Relaxed structures from a DFT study of the aqueous cleavage of the Sn-N bond of Sn(OH)3-NHSn(OH)3 (a cluster model of the oxidised surface of a nitride of Sn) by HF2⁻; 3 further explicit waters

They can include metastable forms and fragments. Learned potentials proposed many of the starting structures.

The reactants' complex (2 F, 14 H, 1 N, 9 O and 2 Sn atoms, charge -1, singlet), relaxed in B3LYP-D4 in a continuum of water:
28
pbc="F F F"
O -1.778 1.234 2.589
Sn -1.614 0.273 0.793
O -3.101 1.26 -0.182
O -2.696 -1.351 1.383
N 0.178 -0.81 1.423
Sn 2.026 -1.071 0.292
O 2.166 0.953 0.377
O 2.716 -2.186 1.819
O 0.871 -2.015 -1.09
F -1.364 0.938 -3.239
F -0.658 2.856 -2.225
O -0.248 1.885 0.149
O 3.721 -1.119 -0.842
O -1.336 -0.649 -1.183
H -1.355 2.105 2.548
H -3.489 1.923 0.409
H -3.611 -1.276 1.069
H 0.444 -0.386 2.319
H 2.887 1.298 -0.174
H 3.632 -2.46 1.649
H 1.356 -2.182 -1.914
H -0.149 -1.751 1.667
H 0.727 1.625 0.185
H -0.417 2.271 -0.757
H -1.356 -0.04 -1.974
H 3.965 -2.03 -1.068
H -0.499 -1.208 -1.256
H -1.016 1.914 -2.764

The products' complex (2 F, 14 H, 1 N, 9 O and 2 Sn atoms, charge -1, singlet), relaxed in B3LYP-D4 in a continuum of water:
28
pbc="F F F"
O -1.379 1.497 0.907
Sn 0.492 1.055 1.512
O 1.551 -0.54 0.841
O -0.273 0.066 3.134
N 1.096 2.001 -0.389
Sn -1.322 -0.917 -2.036
O -1.254 -1.435 -3.963
O -0.393 -1.948 -0.606
O 1.535 2.477 2.461
F 0.401 0.159 -2.449
F -2.944 -2.115 -1.784
O 2.889 -0.68 -1.583
O -1.716 -2.015 1.88
O -2.301 0.739 -1.546
H -2.034 1.158 1.538
H 1.656 -1.209 1.537
H -1.3 -2.007 0.988
H 0.818 1.412 -1.194
H 2.083 -0.434 -2.077
H 0.381 -1.461 -0.239
H 1.43 2.395 3.423
H -1.994 -2.03 -4.166
H 2.567 -0.66 -0.655
H 2.11 2.132 -0.438
H 0.43 -0.294 3.699
H -1.225 -1.324 2.379
H 0.66 2.921 -0.502
H -1.964 1.056 -0.668

An intermediate (2 F, 14 H, 1 N, 9 O and 2 Sn atoms, charge -1, singlet), relaxed in B3LYP-D4 in a continuum of water:
28
pbc="F F F"
O -1.394 -0.632 -2.084
Sn -1.273 -1.395 -0.213
O 0.16 -2.778 -0.719
O -2.504 0.132 0.472
N 0.117 -0.665 1.24
Sn 0.908 1.388 1.377
O 2.53 0.79 2.443
O 1.832 1.146 -0.439
O -2.578 -2.845 0.271
F -0.243 1.621 3.022
F 1.408 3.343 1.452
O -0.147 1.809 -2.21
O 2.492 -1.404 -1.286
O -0.881 2.111 0.346
H -0.922 -1.204 -2.711
H -0.135 -3.35 -1.445
H -3.313 0.218 -0.056
H 0.94 -1.277 1.203
H 2.383 0.921 3.393
H 2.632 1.692 -0.496
H 0.704 1.577 -1.766
H -3.398 -2.458 0.621
H -0.619 0.94 -2.258
H 2.263 -0.497 -0.977
H -1.63 1.418 0.417
H 1.675 -1.93 -1.116
H -0.309 -0.837 2.159
H -0.698 2.166 -0.637

An intermediate (2 F, 14 H, 1 N, 9 O and 2 Sn atoms, charge -1, singlet), relaxed in B3LYP-D4 in a continuum of water:
28
pbc="F F F"
O 0.671 1.558 -2.689
Sn -0.015 -0.067 -1.677
O -0.565 -1.026 -3.381
O -0.43 -1.911 -0.585
N 0.775 0.782 0.151
Sn -0.1 0.683 2.163
O -2.056 1.262 1.248
O 0.315 2.676 2.336
O 1.606 -0.049 3.007
F 1.694 -3.217 -0.872
F -1.136 0.748 3.915
O -1.892 0.649 -1.202
O -0.756 -1.244 1.86
O 2.019 -1.004 -1.838
H 0.423 1.509 -3.625
H -0.941 -1.897 -3.177
H -0.596 -1.712 0.405
H 1.725 0.407 0.253
H -2.22 2.217 1.321
H 0.029 3 3.204
H 2.204 0.68 3.235
H 0.909 1.781 -0.039
H -2.074 1.031 0.241
H -2.6 0.083 -1.546
H 2.327 -1.055 -2.757
H -1.673 -1.358 2.151
H 1.99 -1.983 -1.468
H 0.366 -2.544 -0.636
